Relaxed structures: amorphous B35H35C30 at 1.384 g/cm³

A learned potential made each cell by melting and quenching, and DFT then relaxed it at 0 K.

A cell of the glass, at a fixed density (B46C39H46), relaxed in r2SCAN+rVV10:
131
Lattice="10.6686 0 0 0 10.6686 0 0 0 10.6686" pbc="T T T"
C 10.226 9.009 0.025
B 10.557 2.273 0.236
C 7.679 8.131 0.197
C 1.044 8.844 0.233
B 8.12 1.574 0.426
C 9.056 2.84 0.353
H 1.864 3.136 0.519
H 2.577 0.795 0.818
H 9.376 5.846 0.769
H 2.42 6.431 1.027
H 9.834 9.249 1.05
C 0.957 2.975 1.122
H 9.017 3.509 1.218
C 6.994 1.207 1.342
B 5.346 7.466 1.3
C 6.607 10.521 1.411
H 5.456 3.764 1.515
H 0.61 3.936 1.514
B 3.313 8.817 1.524
B 7.237 9.043 1.575
B 6.945 7.373 1.673
B 1.609 8.752 1.713
C 2.442 0.879 1.905
B 2.512 7.24 1.902
H 7.112 3.941 1.96
H 3.362 1.418 2.208
H 10.65 7.005 2.196
B 1.378 1.952 2.268
C 6.235 2.003 2.323
C 6.174 3.505 2.319
B 4.142 7.65 2.443
B 2.543 10.073 2.508
B 5.426 10.466 2.579
B 0.922 7.524 2.732
H 8.939 10.106 2.705
B 4.163 9.393 2.881
C 8.157 9.362 2.886
C 7.598 6.809 3.047
H 0.102 10.146 3.106
C 5.474 1.209 3.152
H 3.653 5.432 3.163
B 0.977 9.348 3.252
H 3.57 3.4 3.354
H 9.671 4.541 3.431
B 3.27 6.526 3.402
B 8.549 7.949 3.534
H 10.343 2.067 3.64
B 5.533 4.13 3.645
C 0.77 2.143 3.699
H 7.556 9.832 3.685
B 7.672 5.454 3.836
H 0.964 3.161 4.064
B 6.359 6.845 4.09
B 4.473 1.748 4.163
C 4.295 3.31 4.19
C 8.891 4.557 4.198
H 1.089 5.471 4.23
B 1.569 6.564 4.182
B 4.225 8.07 4.196
B 3.139 9.921 4.277
H 1.112 1.417 4.438
C 6.152 5.333 4.443
B 0.497 8.007 4.36
H 8.609 3.532 4.463
C 9.598 7.936 4.692
H 6.202 8.96 4.873
C 3.764 0.633 5.012
H 3.778 3.753 5.042
C 5.715 7.983 4.951
B 1.518 9.301 5.002
H 9.362 5.006 5.086
B 3.074 6.828 5.08
H 4.674 0.088 5.363
B 3.038 8.614 5.478
B 1.631 7.625 5.648
H 1.012 10.152 5.681
C 5.627 5.323 5.828
C 9.153 7.968 5.965
B 4.202 5.969 6.117
H 8.092 7.951 6.217
B 3.058 0.947 6.345
B 5.038 7.738 6.317
H 1.205 7.336 6.729
C 2.708 2.371 6.841
H 7.407 4.7 6.82
H 9.839 8.013 6.811
C 6.364 4.99 6.952
B 3.636 9.157 6.969
C 1.997 3.555 7.114
H 0.909 3.612 7.187
H 8.928 2.644 7.527
C 3.143 10.567 7.513
B 4.16 6.922 7.551
B 3.22 4.352 7.681
C 4.637 8.305 7.784
C 4.062 5.518 7.898
H 2.116 10.406 7.908
C 3.4 2.855 7.979
H 7.346 2.926 8.2
B 5.653 5.292 8.262
H 9.53 5.31 8.425
C 8.367 2.591 8.469
B 3.758 0.464 8.846
H 6.154 10.635 8.81
H 0.085 1.341 8.945
H 1.726 8.698 8.899
B 8.28 1.227 9.123
C 3.797 2.011 9.135
H 7.993 5.536 9.075
B 5.034 8.633 9.248
C 9.013 5.19 9.394
H 4.786 2.34 9.494
C 5.819 9.994 9.637
B 8.844 3.611 9.671
B 6.309 5.552 9.786
C 4.385 10.146 9.85
C 0.213 1.005 9.992
H 3.15 2.241 9.994
C 2.015 8.772 9.954
C 8.313 0.172 10.092
H 1.251 0.68 10.077
H 4.188 6.768 10.198
B 9.863 10.47 10.196
H 0.046 6.137 10.358
C 9.621 6.205 10.421
C 4.806 7.639 10.442
B 3.551 8.97 10.416
H 6.458 4.556 10.462
B 9.18 7.77 10.537
B 7.158 9.772 10.569
B 6.491 7.036 10.659

A cell of the glass, at a fixed density (B46C40H46), relaxed in r2SCAN+rVV10:
132
Lattice="10.7106 0 0 0 10.7106 0 0 0 10.7106" pbc="T T T"
C 8.72 3.73 0.098
B 3.882 4.768 0.326
C 3.114 7.921 0.324
C 0.95 4.972 0.414
H 3.009 2.703 0.492
B 0.073 6.328 0.543
C 10.241 9.328 0.482
B 0.386 2.726 0.649
C 2.458 5.49 0.61
B 1.114 1.111 0.659
H 6.823 1.402 0.702
B 10.003 1.417 0.711
H 6.831 6.186 0.665
B 6.672 5.005 0.939
H 9.407 9.727 1.113
B 4.511 10.38 1.289
H 6.996 10.511 1.31
B 9.344 4.318 1.407
C 5.081 4.722 1.36
C 6.718 0.813 1.642
H 4.99 3.642 1.602
C 0.243 3.959 1.627
H 2.49 5.813 1.656
C 3.633 7.964 1.746
B 0.314 8.715 1.708
C 0.291 7.175 1.84
H 4.578 7.404 1.781
C 5.228 0.859 1.98
B 1.624 0.717 2.198
C 8.185 5.039 2.217
C 9.433 1.402 2.259
H 4.812 5.24 2.293
C 3.903 9.371 2.285
H 2.946 7.434 2.417
B 7.849 1.504 2.485
H 9.653 2.434 2.575
B 7.555 3.911 2.81
H 8.343 5.95 2.792
B 0.941 9.876 2.826
C 4.614 1.683 2.907
C 0.935 3.528 3.036
B 2.695 10.225 2.981
B 0.018 0.749 3.051
H 1.909 4.035 3.072
B 0.318 6.541 3.077
H 4.596 9.284 3.137
B 3.046 1.264 3.263
C 1.304 1.989 3.307
C 7.199 2.646 3.471
B 5.603 2.535 3.754
B 10.662 4.197 4.099
H 6.951 0.359 4.231
C 0.189 5.765 4.362
B 1.811 9.558 4.371
B 0.209 10.269 4.396
B 2.987 0.158 4.64
C 0.454 1.226 4.614
B 8.278 2.626 4.699
H 5.213 3.17 4.698
B 2.112 1.722 4.797
H 2.02 8.445 4.753
H 9.901 9.817 4.805
H 1.138 5.848 4.916
C 9.614 3.458 4.984
H 10.114 6.186 5.002
H 4.013 10.687 5.225
C 7.32 0.296 5.255
H 6.349 9.153 5.435
B 1.474 0.153 5.51
B 10.167 2.055 5.515
H 1.852 3.83 5.56
C 8.138 1.454 5.701
H 9.327 4.124 5.811
C 2.316 2.889 5.878
C 6.965 9.904 5.92
H 3.377 3.118 6.003
B 9.252 1.031 6.807
H 5.105 2.482 6.801
H 7.261 9.724 6.948
H 2.981 6.497 7.024
H 9.272 10.559 6.962
B 1.448 0.517 7.168
B 0.025 1.803 7.198
B 1.671 2.315 7.229
H 7.952 3.324 7.234
B 7.905 2.119 7.294
H 8.081 6.391 7.404
H 6.42 7.008 7.38
H 1.214 8.073 7.555
C 5.332 1.917 7.704
C 6.641 1.53 8.006
C 7.272 6.784 8.031
H 3.294 9.225 7.964
C 3.308 6.392 8.065
H 3.629 5.361 8.222
H 4.179 7.037 8.218
B 2.761 1.371 8.301
B 9.454 1.901 8.347
C 1.892 10.674 8.525
B 0.174 2.775 8.583
C 1.561 8.139 8.596
C 4.308 1.507 8.681
H 6.97 5.999 8.734
B 7.711 8.031 8.772
C 2.538 9.308 8.77
H 1.379 6.028 8.896
C 6.645 0.577 9.044
B 1.71 2.631 8.991
C 2.165 6.783 9.02
H 9.781 6.359 9.241
H 0.684 8.337 9.214
H 10.292 0.207 9.362
H 4.307 2.339 9.419
B 5.131 0.385 9.486
C 8.226 9.126 9.462
B 7.949 10.634 9.499
B 1.534 0.997 9.68
H 6.845 3.554 9.812
B 9.294 0.945 9.864
H 4.081 4.305 9.943
B 0.831 3.703 10.049
B 9.751 2.77 10.125
B 3.366 9.125 10.109
C 9.694 6.83 10.232
B 9.41 8.4 10.228
C 4.601 10.034 10.446
C 2.596 6.779 10.49
B 10.657 0.022 10.611
C 7.393 4.021 10.642
H 8.761 6.395 10.639
B 1.974 2.441 10.658
H 5.41 9.288 10.659

A cell of the glass, at a fixed density (B46C39H46), relaxed in r2SCAN+rVV10:
131
Lattice="10.6686 0 0 0 10.6686 0 0 0 10.6686" pbc="T T T"
C 10.141 8.234 0.211
B 1.214 0.68 0.339
B 6.472 4.623 0.313
C 3.815 5.158 0.427
B 6.226 10.658 0.396
C 10.456 1.237 0.48
C 6.477 1.568 0.505
B 4.985 1.863 0.693
B 0.395 7.035 0.735
H 1.624 3.829 0.837
B 8.908 6.006 0.847
C 3.025 6.2 0.764
H 2.722 9.873 0.76
C 7.651 5.206 1.125
B 3.297 1.205 1.162
C 4.998 4.613 1.17
H 6.666 8.615 1.191
C 2.23 0.051 1.279
B 10.441 2.543 1.284
B 9.649 9.149 1.442
B 9.767 0.187 1.48
C 6.791 9.67 1.47
C 0.931 3.576 1.644
H 3.288 6.792 1.644
C 10.294 6.077 1.693
B 7.231 2.191 1.764
B 8.272 10.048 1.818
B 7.9 3.83 1.853
B 4.95 3.269 2.022
B 9.023 2.595 2.145
C 4.175 1.921 2.201
B 0.139 4.737 2.309
H 1.503 2.996 2.391
H 6.188 9.852 2.376
C 0.019 9.966 2.546
B 8.255 1.071 2.587
B 5.549 4.989 2.602
B 1.519 10.299 2.627
B 7.292 5.106 2.749
B 6.396 3.464 2.954
H 6.233 7.117 3.099
B 9.827 8.918 3.116
B 9.961 6.322 3.243
H 4.178 9.761 3.159
B 8.776 3.979 3.425
C 6.225 6.099 3.503
B 4.399 1.25 3.622
C 10.087 4.84 3.737
H 2.608 5.639 3.735
B 9.005 2.275 3.796
C 3.833 10.466 3.931
C 9.666 7.674 4.017
C 2.283 10.371 3.996
H 8.594 7.496 4.223
B 7.924 1.224 4.298
B 7.43 3.03 4.335
H 1.859 0.588 4.504
B 5.735 3.413 4.718
H 10.592 4.534 4.657
C 2.627 6.108 4.722
H 3.33 6.944 4.71
H 1.973 9.542 4.65
C 5.038 2.001 4.895
H 4.256 10.113 4.883
H 1.631 6.473 4.975
H 10.157 7.681 5
H 10.176 0.47 5.104
B 6.102 6.012 5.08
B 6.518 1.661 5.217
H 6.25 8.27 5.171
B 9.375 1.334 5.307
H 2.946 5.372 5.463
H 4.361 1.855 5.748
B 7.237 3.895 5.765
C 5.841 4.662 5.76
B 7.754 0.693 5.852
C 6.233 7.425 5.872
H 8.293 8.943 5.916
H 9.703 2.251 6.022
B 7.477 9.871 6.38
H 1.998 0.936 6.596
H 0.064 10.278 6.655
H 10.507 4.59 6.995
B 8.003 8.399 7.125
B 7.423 1.823 7.168
C 7.617 3.411 7.175
C 5.327 4.556 7.228
C 6.308 7.864 7.211
H 4.227 0.393 7.285
H 4.554 3.764 7.275
H 1.947 7.446 7.305
C 6.676 9.285 7.508
H 8.639 3.485 7.558
H 4.799 5.456 7.565
C 2.17 0.993 7.678
C 9.295 7.791 7.652
C 10.625 10.073 7.735
B 0.029 8.503 7.758
H 2.368 2.051 7.902
H 1.309 4.432 7.944
H 3.264 9.768 7.889
C 3.433 0.177 8.031
C 0.271 4.781 7.988
H 6.13 7.169 8.032
H 9.58 10.33 7.958
B 6.532 4.029 8.133
C 1.202 7.474 8.121
B 0.177 6.313 8.289
B 0.853 0.485 8.428
C 7.133 1.149 8.57
B 6.401 10.376 8.647
H 10.386 4.153 8.698
C 9.492 7.022 8.799
H 8.157 0.875 8.93
B 4.16 0.445 9.4
B 2.002 7.612 9.471
H 2.834 8.47 9.602
C 0.603 1.249 9.745
H 0.992 2.27 9.658
C 6.789 3.802 9.65
H 7.906 3.825 9.665
B 6.753 2.18 9.765
C 5.407 10.145 9.82
H 5.088 9.095 9.852
H 3.24 2.456 9.999
H 10.602 8.899 10.133
H 3.546 4.604 10.189
H 1.393 5.654 10.22
B 9.213 7.096 10.272
C 3.853 1.623 10.352
C 1.779 6.6 10.656

A cell of the glass, at a fixed density (B46C40H46), relaxed in r2SCAN+rVV10:
132
Lattice="10.7106 0 0 0 10.7106 0 0 0 10.7106" pbc="T T T"
C 1.981 4.744 0.043
H 2.482 5.73 0.045
H 1.62 0.156 0.077
H 0.638 2.669 0.109
B 9.477 3.865 0.125
H 9.725 6.398 0.166
C 7.569 6.422 0.333
H 3.83 2.296 0.425
H 8.98 7.986 0.427
H 2.143 9.279 0.614
C 8.935 6.922 0.709
H 6.322 9.204 0.68
H 4.686 5.176 0.788
C 2.097 10.328 0.915
H 3.109 0.03 0.986
H 4.065 8.361 0.998
C 4.862 4.121 1.066
B 6.592 7.069 1.38
B 1.543 4.245 1.488
C 6.151 8.549 1.541
B 6.343 3.921 1.592
C 9.651 3.794 1.674
H 0.594 1.892 1.82
H 9.14 6.891 1.783
C 4.655 8.434 1.92
H 2.306 6.671 1.992
B 1.125 10.636 2.101
C 0.145 4.257 2.178
H 4.661 1.703 2.321
B 7.238 2.67 2.352
C 2.531 3.438 2.401
B 4.035 3.811 2.396
H 10.113 8.679 2.409
H 6.723 8.958 2.392
H 4.297 9.366 2.386
H 9.402 10.57 2.352
C 7.045 4.988 2.517
C 8.763 3.036 2.596
H 6.571 0.551 2.663
C 1.102 1.431 2.685
C 6.299 6.171 2.668
B 10.586 9.715 2.773
B 4.195 7.268 2.89
C 2.66 6.972 2.988
C 2.211 2.289 3.088
B 5.27 2.18 3.225
H 2.086 7.883 3.211
C 6.747 1.41 3.323
H 0.202 4.231 3.272
B 7.953 4.181 3.409
B 9.399 0.32 3.543
B 9.38 2.073 3.717
H 2.368 6.194 3.696
C 5.295 6.436 3.671
C 4.716 3.659 3.771
B 0.121 1.257 3.942
B 8.044 1.127 4.229
H 5.812 9.636 4.234
B 2.927 1.816 4.4
B 5.274 4.923 4.44
B 10.555 10.226 4.406
B 5.57 1.224 4.623
B 4.418 2.508 4.796
C 8.281 4.022 4.903
H 8.157 9.288 4.997
B 5.344 10.283 5.126
B 8.808 10.283 5.141
B 8.591 2.486 5.239
B 5.219 6.969 5.23
H 3.108 7.785 5.189
H 8.564 6.124 5.302
B 0.79 0.635 5.415
C 2.402 0.797 5.41
B 10.452 2.21 5.442
H 2.232 4.12 5.52
H 9.975 5.083 5.513
H 0.353 3.217 5.61
C 8.885 5.143 5.662
B 3.45 10.501 5.739
C 5.874 4.9 5.824
H 1.596 5.764 5.775
C 4.008 7.766 5.805
B 7.911 1.002 5.924
B 4.442 9.251 6.117
B 10.449 10.063 6.118
B 6.273 0.833 6.159
C 5.334 2.203 6.154
C 2.237 4.983 6.195
H 3.272 5.34 6.178
C 6.099 6.24 6.285
H 0.145 9.064 6.64
B 5.984 3.623 6.698
H 8.724 5.071 6.74
B 9.143 1.911 6.768
H 3.717 7.339 6.772
B 9.016 0.11 6.904
B 10.636 0.932 6.888
B 3.143 1.084 6.922
B 5.753 10.057 6.965
B 4.986 1.072 7.388
B 4.017 10.25 7.446
C 6.565 6.607 7.567
B 1.882 4.57 7.659
C 6.977 9.262 7.662
B 2.158 2.049 7.938
H 3.768 3.45 7.94
H 10.506 5.271 7.86
C 7.092 7.909 7.955
C 9.08 2.682 8.096
C 6.516 3.911 8.119
C 8.167 10.104 8.118
C 0.712 1.445 8.209
C 2.763 3.463 8.386
C 0.717 5.324 8.445
H 5.234 1.477 8.476
H 1.038 6.378 8.459
H 3.52 9.928 8.484
B 6.692 5.406 8.583
H 7.806 0.233 8.732
B 7.994 3.519 8.677
H 7.901 7.738 8.674
H 8.83 9.497 8.746
H 0.908 0.558 8.842
B 10.377 2.458 8.859
H 6.025 3.298 8.884
B 0.79 4.582 9.787
B 2.988 3.789 9.937
C 8.35 4.395 9.925
H 5.012 2.819 10.003
C 7.464 5.506 9.97
C 0.009 3.251 10.135
C 4.252 3.212 10.676

A cell of the glass, at a fixed density (B46C39H46), relaxed in r2SCAN+rVV10:
131
Lattice="10.6686 0 0 0 10.6686 0 0 0 10.6686" pbc="T T T"
B 0.403 10.345 0.207
H 7.34 1.553 0.302
C 3.677 2.563 0.283
H 8.104 6.726 0.357
C 3.615 7.506 0.439
C 5.047 8.143 0.443
C 2.268 2.478 0.564
C 4.551 1.534 0.868
C 4.909 9.67 0.867
H 1.559 5.133 1.02
B 0.218 1.015 1.328
C 7.293 1.924 1.309
H 7.84 2.871 1.375
C 1.706 1.581 1.496
B 7.681 6.954 1.477
H 3.218 7.418 1.465
B 5.78 2.206 1.596
H 6.048 4.995 1.605
B 6.057 7.564 1.639
B 7.957 10.1 1.562
B 10.502 10.051 1.79
B 3.952 0.547 1.969
H 10.056 7.364 2.083
B 6.46 5.942 2.177
C 7.863 0.88 2.283
B 7.533 8.63 2.34
B 4.955 9.906 2.383
B 9.549 0.586 2.475
H 8.658 4.771 2.478
C 2.543 0.964 2.567
B 8.966 7.313 2.58
B 8.106 5.802 2.725
H 0.355 9.331 2.817
C 5.482 2.951 2.905
H 4.469 3.354 3.029
B 5.77 8.588 3.03
H 2.005 0.205 3.138
H 4.206 6.466 3.129
B 5.328 6.879 3.085
H 6.201 3.722 3.161
H 2.807 1.761 3.286
H 8.922 2.868 3.398
B 9.835 9.73 3.38
B 8.741 1.706 3.539
B 5.019 0.362 3.826
B 7.136 1.006 3.786
C 5.745 1.783 3.871
B 8.609 8.411 3.873
B 6.796 6.104 4.053
B 9.959 0.574 4.205
B 8.667 6.596 4.197
B 6.995 8.964 4.169
H 0.349 1.026 4.518
B 5.849 7.7 4.527
H 10.509 5.243 4.55
H 6.519 5.158 4.731
H 5.631 2.161 4.894
B 9.115 9.912 5.034
B 8.479 0.899 5.064
C 9.69 5.76 5.066
B 7.484 7.517 5.109
H 3.54 8.474 5.089
B 7.181 10.406 5.061
H 3.736 3.417 5.242
H 2.009 2.936 5.261
C 4.675 10.663 5.388
H 2.483 4.609 5.639
B 4.556 7.747 5.594
H 4.049 0.831 5.745
C 2.771 3.561 5.731
C 6.045 0.189 5.992
H 8.589 1.582 6.031
B 3.949 9.352 5.988
H 9.597 9.374 5.984
H 4.028 6.791 6.086
C 9.521 5.546 6.396
H 4.765 8.536 6.596
C 7.571 7.38 6.687
H 6.697 2.024 6.775
H 2.858 3.302 6.788
H 2.048 10.283 6.846
H 10.42 3.598 6.891
C 6.268 1.089 7.169
B 8.429 6.248 7.226
C 2.864 9.621 7.165
C 10.308 4.611 7.308
H 6.274 8.938 7.313
H 0.671 4.963 7.453
H 2.436 8.673 7.519
C 6.917 8.111 7.617
B 7.359 0.612 8.19
B 3.719 10.25 8.236
H 7.551 10.046 8.272
B 5.427 1.4 8.481
B 9.482 4.649 8.653
H 2.24 5.198 8.731
C 8.375 5.737 8.746
H 0.325 2.284 8.832
H 10.209 8.202 8.838
H 3.51 3.559 8.918
C 8.264 1.392 9.05
C 4.58 0.266 9.101
C 7.128 8.093 9.13
C 5.697 2.816 9.177
C 8.185 2.79 9.193
C 6.92 3.511 9.155
B 6.973 5.083 9.187
H 1.491 6.657 9.368
B 8.441 7.144 9.458
C 2.061 5.767 9.648
B 7.513 9.472 9.566
C 9.409 3.452 9.704
C 5.72 5.883 9.671
B 4.378 3.548 9.801
C 9.808 7.901 9.832
C 10.652 2.55 9.852
B 5.872 7.456 9.953
C 8.991 0.743 10.098
C 4.6 5.163 10.069
H 10.586 7.256 10.247
B 3.429 6.132 10.338
H 1.432 10.069 10.342
B 1.197 3.34 10.516
B 4.688 0.223 10.638
C 10.227 1.253 10.58
H 0.183 5.295 10.642
H 2.951 8.243 10.629
B 9.695 9.245 10.592
C 8.385 10.148 10.619
H 9.156 3.941 10.66
C 1.213 4.916 10.663

A cell of the glass, at a fixed density (B46C40H46), relaxed in r2SCAN+rVV10:
132
Lattice="10.7106 0 0 0 10.7106 0 0 0 10.7106" pbc="T T T"
H 6.286 3.94 0.09
H 3.224 5.771 0.297
C 8.517 6.127 0.345
H 0.229 7.234 0.574
C 2.726 1.388 0.686
B 3.304 2.966 0.751
H 5.279 0.417 0.884
H 10.381 10.179 0.886
H 5.71 5.329 0.98
H 8.846 3.077 1.274
H 7.769 9.391 1.442
C 8.48 6.261 1.698
C 0.342 7.248 1.662
B 4.565 2.945 1.946
C 10.687 10.074 1.938
C 5.319 0.167 1.961
C 2.577 0.716 2.009
H 1.154 6.564 1.955
H 5.116 9.801 1.999
B 7.966 3.068 2.068
H 5.861 7.462 2.104
B 2.471 2.214 2.187
H 3.553 8.335 2.291
B 0.61 8.652 2.279
C 7.904 10.008 2.343
B 6.823 0.468 2.362
B 6.158 3.158 2.42
B 9.751 6.815 2.42
B 1.473 10.403 2.376
B 3.016 3.707 2.459
B 7.249 5.775 2.518
H 2.561 4.794 2.632
B 4.094 0.954 2.669
C 7.128 1.946 2.679
C 7.205 4.263 2.804
B 9.361 10.39 2.771
C 6.085 6.754 2.91
H 5.165 6.237 3.201
C 1.774 9.115 3.214
H 7.528 9.369 3.171
C 3.142 8.474 3.296
B 3.851 2.59 3.385
H 9.578 1.527 3.48
H 9.709 6.932 3.611
B 7.434 3.09 3.793
H 6.409 7.363 3.764
H 3.129 7.481 3.759
H 3.861 9.082 3.857
C 9.471 0.576 4.041
H 1.394 6.672 4.222
H 1.326 9.388 4.181
C 4.096 1.374 4.328
H 10.486 0.475 4.457
B 5.403 1.198 4.914
H 10.118 8.736 4.923
H 3.268 1.071 4.981
H 0.131 6.069 5.248
B 8.501 0.945 5.293
H 10.281 2.682 5.333
H 4.289 5.938 5.311
C 1.15 6.469 5.281
B 7.785 2.611 5.384
H 1.888 3.202 5.427
B 6.784 1.211 5.762
B 2.205 5.468 5.798
C 7.53 7.103 5.872
B 1.232 7.935 5.907
C 10.684 8.848 5.853
B 9.395 2.273 6.015
H 7.368 9.555 6.081
C 2.005 3.964 6.201
C 3.636 5.996 6.212
C 8.647 7.378 6.323
B 0.042 10.269 6.492
B 7.649 10.62 6.51
B 3.772 7.558 6.551
C 2.528 8.498 6.565
B 6.626 2.749 6.7
B 6.343 7.013 6.764
B 9.369 0.494 6.888
B 5.002 3.481 6.907
B 9.745 8.204 6.915
C 5.182 8.018 6.967
B 8.41 3.288 7.148
H 8.649 4.448 7.118
C 2.616 9.804 7.094
C 1.456 10.693 7.075
C 4.113 4.974 7.207
B 3.257 3.709 7.263
B 1.153 3.729 7.439
B 6.511 0.974 7.609
B 9.797 2.114 7.639
C 0.594 2.3 7.619
B 4.089 10.209 7.647
C 1.501 1.203 7.745
C 6.406 5.9 7.834
C 5.105 9.049 7.854
C 4.86 0.849 7.988
B 4.349 2.388 8.106
C 5.277 5.003 8.087
H 0.882 4.594 8.227
B 8.1 10.542 8.153
B 7.138 2.619 8.329
H 8.373 6.4 8.295
B 5.78 3.465 8.357
C 9.725 8.509 8.457
H 7.586 8.38 8.605
H 5.924 9.22 8.554
C 7.476 5.922 8.672
B 9.273 0.948 8.803
H 10.537 9.183 8.756
B 8.72 2.581 8.95
C 3.151 2.933 8.912
C 8.35 9.117 8.856
B 2.362 1.612 8.962
H 9.886 7.579 9.02
H 4.908 0.574 9.071
B 7.639 1.215 9.186
H 2.815 5.819 9.273
H 10.097 0.506 9.538
B 4.888 5.112 9.698
H 9.1 3.361 9.767
H 8.318 9.234 9.947
C 3.392 5.285 10.04
C 2.878 3.825 10.125
C 2.258 0.834 10.23
H 7.14 0.963 10.242
H 1.783 3.9 10.231
B 7.37 5.631 10.166
H 1.822 10.547 10.289
H 9.436 6.427 10.548
C 6.035 5.01 10.7
